Relaxed point defects in AlZnAsS (Pca21)

Each is one defect in a periodic cell, named by the atoms that it adds and removes. Nearby atoms may have rearranged, and its site needn't be the most stable one. Unless it was free, the lattice is the bulk crystal's, which may come from another functional.

Zn in place of one Al atom (Al39As40S40Zn41, charge -1), relaxed in r2SCAN:
160
Lattice="0 15.5549 0 6.7687 7.7774 -12.8727 -13.5373 7.7774 -6.4363" pbc="T T T"
As -2.804 14.553 -16.955
As -6.187 16.567 -16.944
As -2.806 22.319 -16.95
As -6.186 24.343 -16.949
S -2.83 18.505 -16.84
S -6.22 20.374 -16.842
S -2.829 26.289 -16.841
S -6.216 28.158 -16.838
Al -0.517 14.542 -16.165
Al -7.26 14.566 -16.159
Al -3.919 16.57 -16.157
Al -7.27 22.311 -16.167
Al -0.511 22.317 -16.162
Al -3.891 24.348 -16.164
Zn -3.978 12.671 -16.025
Zn -7.352 18.423 -16.007
Zn -0.601 18.449 -16.02
Zn -3.984 20.425 -16.027
Zn -7.355 26.238 -16.019
Zn -0.591 26.226 -16.016
As -7.353 14.538 -13.723
As -0.585 14.545 -13.734
As -3.963 16.567 -13.722
As 2.801 16.566 -13.734
As -7.347 22.321 -13.736
As -0.582 22.322 -13.732
As -3.967 24.344 -13.732
As 2.81 24.343 -13.727
S -0.555 10.731 -13.621
S -3.938 12.604 -13.622
S 2.819 12.608 -13.621
S -7.328 18.515 -13.604
S -0.56 18.506 -13.623
S -3.939 20.379 -13.624
S 2.813 20.37 -13.62
S -7.322 26.285 -13.622
Al 3.916 22.308 -12.958
Al -9.642 14.539 -12.936
Al -2.877 14.545 -12.94
Al 3.896 14.541 -12.948
Al -6.263 16.568 -12.947
Al 0.507 16.568 -12.946
Al -9.64 22.318 -12.941
Al -2.876 22.319 -12.946
Al -6.262 24.345 -12.942
Al 0.519 24.346 -12.946
Zn -2.793 10.677 -12.801
Zn 4.016 10.679 -12.818
Zn -6.177 12.658 -12.795
Zn 0.591 12.662 -12.8
Zn -9.563 18.454 -12.792
Zn -2.795 18.451 -12.794
Zn 3.978 18.455 -12.803
Zn -6.176 20.436 -12.795
Zn 0.588 20.431 -12.799
Zn -9.561 26.229 -12.795
As 3.977 6.769 -10.52
As 0.586 8.786 -10.515
As -9.575 14.544 -10.507
As -2.801 14.543 -10.511
As 3.967 14.544 -10.515
As -6.188 16.563 -10.513
As 0.581 16.565 -10.517
As -9.571 22.322 -10.517
As -2.802 22.322 -10.516
As -6.188 24.341 -10.512
S -9.596 10.733 -10.409
S -2.83 10.731 -10.405
S 3.938 10.732 -10.407
S -6.212 12.599 -10.399
S 0.55 12.601 -10.404
S -9.6 18.508 -10.398
S -2.827 18.511 -10.399
S 3.938 18.51 -10.405
S -6.21 20.376 -10.4
S 0.552 20.376 -10.403
Al -3.894 8.791 -9.724
Al 2.888 8.792 -9.732
Al -7.279 14.541 -9.723
Al -0.507 14.543 -9.72
Al -10.663 16.569 -9.718
Al -3.895 16.569 -9.727
Al 2.877 16.569 -9.726
Al -7.281 22.316 -9.72
Al -0.507 22.319 -9.727
Al -10.66 24.346 -9.697
Zn -7.365 10.672 -9.573
Zn -0.588 10.669 -9.58
Zn -10.746 12.653 -9.569
Zn -3.974 12.66 -9.575
Zn 2.798 12.651 -9.585
Zn -7.36 18.448 -9.576
Zn -0.588 18.448 -9.572
Zn -10.745 20.443 -9.571
Zn -3.974 20.438 -9.575
Zn 2.801 20.45 -9.584
As -0.579 6.768 -7.298
As -10.744 8.782 -7.296
As -3.961 8.787 -7.295
As 2.807 8.787 -7.296
As -7.348 14.544 -7.293
As -0.577 14.547 -7.293
As -10.733 16.564 -7.289
As -3.966 16.566 -7.3
As 2.806 16.564 -7.297
As -7.341 22.315 -7.293
S 2.83 4.823 -7.188
S -7.31 10.736 -7.184
S -0.551 10.731 -7.187
S -10.707 12.597 -7.182
S -3.931 12.601 -7.185
S 2.832 12.602 -7.191
S -7.32 18.509 -7.182
S -0.548 18.507 -7.183
S -10.705 20.384 -7.183
S -3.927 20.375 -7.184
Al -2.871 6.763 -6.503
Zn -13.039 8.78 -6.495
Al -6.26 8.79 -6.509
Al 0.515 8.79 -6.506
Al -9.648 14.53 -6.509
Al -2.873 14.544 -6.504
Al -13.032 16.573 -6.508
Al -6.259 16.568 -6.504
Al 0.515 16.567 -6.485
Al -9.649 22.345 -6.521
Zn 0.595 4.882 -6.359
Zn -9.569 10.635 -6.376
Zn -2.787 10.673 -6.359
Zn -12.969 12.636 -6.379
Zn -6.17 12.658 -6.361
Zn 0.597 12.66 -6.359
Zn -2.784 18.445 -6.357
Zn -9.568 18.464 -6.366
Zn -6.168 20.437 -6.362
Zn -12.965 20.461 -6.373
As -2.8 6.764 -4.074
As -6.186 8.788 -4.077
As 0.583 8.79 -4.078
As -2.802 14.545 -4.082
As -6.185 16.562 -4.075
As 0.58 16.569 -4.067
S -6.216 4.822 -3.968
S 0.557 4.826 -3.975
S -2.828 10.733 -3.966
S -6.214 12.599 -3.968
S 0.557 12.598 -3.976
S -2.833 18.509 -3.975
Al -0.502 6.763 -3.286
Al -3.892 8.791 -3.289
Al -0.51 14.539 -3.263
Al -3.888 16.569 -3.282
Zn -0.592 2.901 -3.103
Zn -3.975 4.876 -3.138
Zn -0.586 10.679 -3.137
Zn -3.973 12.666 -3.138
As -0.577 6.778 -0.86
As -0.586 14.542 -0.863
S -0.579 3.001 -0.765
S -0.554 10.727 -0.749

As in place of one S atom (Al40As41S39Zn40, charge -1), relaxed in r2SCAN:
160
Lattice="0 15.5549 0 6.7687 7.7774 -12.8727 -13.5373 7.7774 -6.4363" pbc="T T T"
As -6.2 24.371 -16.95
As -2.806 14.548 -16.949
As -6.208 16.54 -16.947
As -2.78 22.313 -16.944
S -2.789 18.491 -16.845
As -6.203 20.334 -16.849
S -2.826 26.28 -16.84
S -6.215 28.15 -16.846
Al -7.274 14.531 -16.173
Al -0.511 14.54 -16.168
Al -3.906 16.584 -16.178
Al -7.281 22.331 -16.159
Al -0.501 22.327 -16.172
Al -3.901 24.329 -16.177
Zn -3.976 12.655 -16.027
Zn -0.581 18.436 -16.021
Zn -7.373 18.463 -16.014
Zn -3.996 20.422 -16.013
Zn -7.363 26.237 -16.018
Zn -0.59 26.225 -16.021
As -7.35 14.541 -13.74
As -0.584 14.543 -13.737
As -3.972 16.569 -13.74
As 2.807 16.558 -13.737
As -7.367 22.344 -13.715
As -0.582 22.325 -13.739
As -3.972 24.337 -13.74
As 2.805 24.343 -13.735
S -0.555 10.733 -13.626
S -3.942 12.6 -13.63
S 2.836 12.597 -13.626
S -7.345 18.486 -13.591
S -0.552 18.504 -13.627
S -3.918 20.378 -13.595
S 2.829 20.375 -13.624
S -7.33 26.29 -13.623
Al -9.644 14.547 -12.956
Al -2.883 14.546 -12.954
Al 3.914 14.537 -12.942
Al -6.268 16.569 -12.941
Al 0.511 16.567 -12.949
Al -9.649 22.325 -12.937
Al -2.878 22.315 -12.944
Al 3.895 22.317 -12.948
Al -6.267 24.348 -12.938
Al 0.508 24.344 -12.95
Zn -2.799 10.667 -12.809
Zn 4 10.669 -12.798
Zn -6.181 12.658 -12.802
Zn 0.601 12.66 -12.805
Zn 3.981 18.446 -12.803
Zn -9.571 18.451 -12.792
Zn -2.792 18.454 -12.8
Zn -6.184 20.433 -12.84
Zn 0.588 20.436 -12.807
Zn -9.568 26.228 -12.806
As 3.96 6.763 -10.52
As 0.565 8.777 -10.52
As -2.809 14.545 -10.522
As -9.57 14.551 -10.531
As 3.946 14.573 -10.515
As -6.189 16.557 -10.511
As 0.558 16.575 -10.519
As -9.582 22.323 -10.507
As -2.814 22.322 -10.513
As -6.192 24.346 -10.509
S -9.599 10.727 -10.416
S -2.834 10.732 -10.41
S 3.902 10.707 -10.412
S -6.219 12.598 -10.406
S 0.552 12.601 -10.411
S -9.609 18.507 -10.397
S -2.842 18.51 -10.403
S 3.931 18.514 -10.409
S -6.231 20.377 -10.417
S 0.546 20.376 -10.41
Al -3.899 8.793 -9.728
Al 2.859 8.787 -9.736
Al -7.281 14.539 -9.723
Al -0.514 14.539 -9.736
Al -10.667 16.564 -9.72
Al -3.898 16.567 -9.728
Al 2.853 16.575 -9.739
Al -7.284 22.317 -9.73
Al -0.523 22.314 -9.731
Al -10.668 24.349 -9.72
Zn -7.365 10.673 -9.574
Zn -0.592 10.674 -9.589
Zn -10.735 12.663 -9.596
Zn -3.979 12.66 -9.584
Zn 2.811 12.66 -9.596
Zn -7.364 18.449 -9.588
Zn -0.609 18.457 -9.582
Zn -10.748 20.436 -9.572
Zn -3.998 20.437 -9.595
Zn 2.787 20.438 -9.585
As -0.591 6.764 -7.303
As -10.745 8.791 -7.294
As -3.968 8.791 -7.301
As 2.794 8.79 -7.305
As -7.354 14.543 -7.296
As -0.586 14.541 -7.306
As -10.739 16.556 -7.293
As -3.967 16.562 -7.3
As 2.794 16.568 -7.307
As -7.359 22.323 -7.298
S 2.821 4.827 -7.191
S -7.33 10.727 -7.185
S -0.558 10.731 -7.194
S -10.688 12.602 -7.232
S -3.942 12.602 -7.19
S 2.829 12.604 -7.19
S -7.332 18.502 -7.19
S -0.565 18.507 -7.19
S -10.715 20.377 -7.182
S -3.953 20.38 -7.198
Al -2.885 6.762 -6.516
Al -13.044 8.8 -6.501
Al -6.264 8.79 -6.51
Al 0.505 8.788 -6.515
Al -9.65 14.526 -6.498
Al -2.876 14.541 -6.509
Al -13.039 16.551 -6.503
Al -6.262 16.565 -6.51
Al 0.506 16.565 -6.515
Al -9.654 22.323 -6.505
Zn 0.583 4.879 -6.365
Zn -9.58 10.688 -6.355
Zn -2.794 10.676 -6.364
Zn -6.185 12.654 -6.364
Zn 0.595 12.658 -6.369
Zn -9.573 18.445 -6.361
Zn -2.806 18.457 -6.371
Zn -12.956 20.429 -6.363
Zn -6.192 20.432 -6.368
Zn -12.936 12.645 -6.345
As -2.805 6.761 -4.091
As -6.174 8.777 -4.083
As 0.582 8.786 -4.09
As -2.801 14.544 -4.08
As -6.173 16.571 -4.082
As 0.581 16.558 -4.091
S -6.214 4.821 -3.974
S 0.558 4.82 -3.98
S -2.829 10.731 -3.972
S -6.209 12.597 -3.97
S 0.553 12.596 -3.973
S -2.832 18.512 -3.983
Al -0.512 6.765 -3.302
Al -3.886 8.785 -3.292
Al -0.508 14.539 -3.29
Al -3.886 16.573 -3.291
Zn -0.594 2.887 -3.162
Zn -3.974 4.882 -3.141
Zn -0.59 10.667 -3.144
Zn -3.976 12.66 -3.143
As -0.575 6.756 -0.893
As -0.58 14.541 -0.865
S -0.564 2.937 -0.8
S -0.554 10.725 -0.758
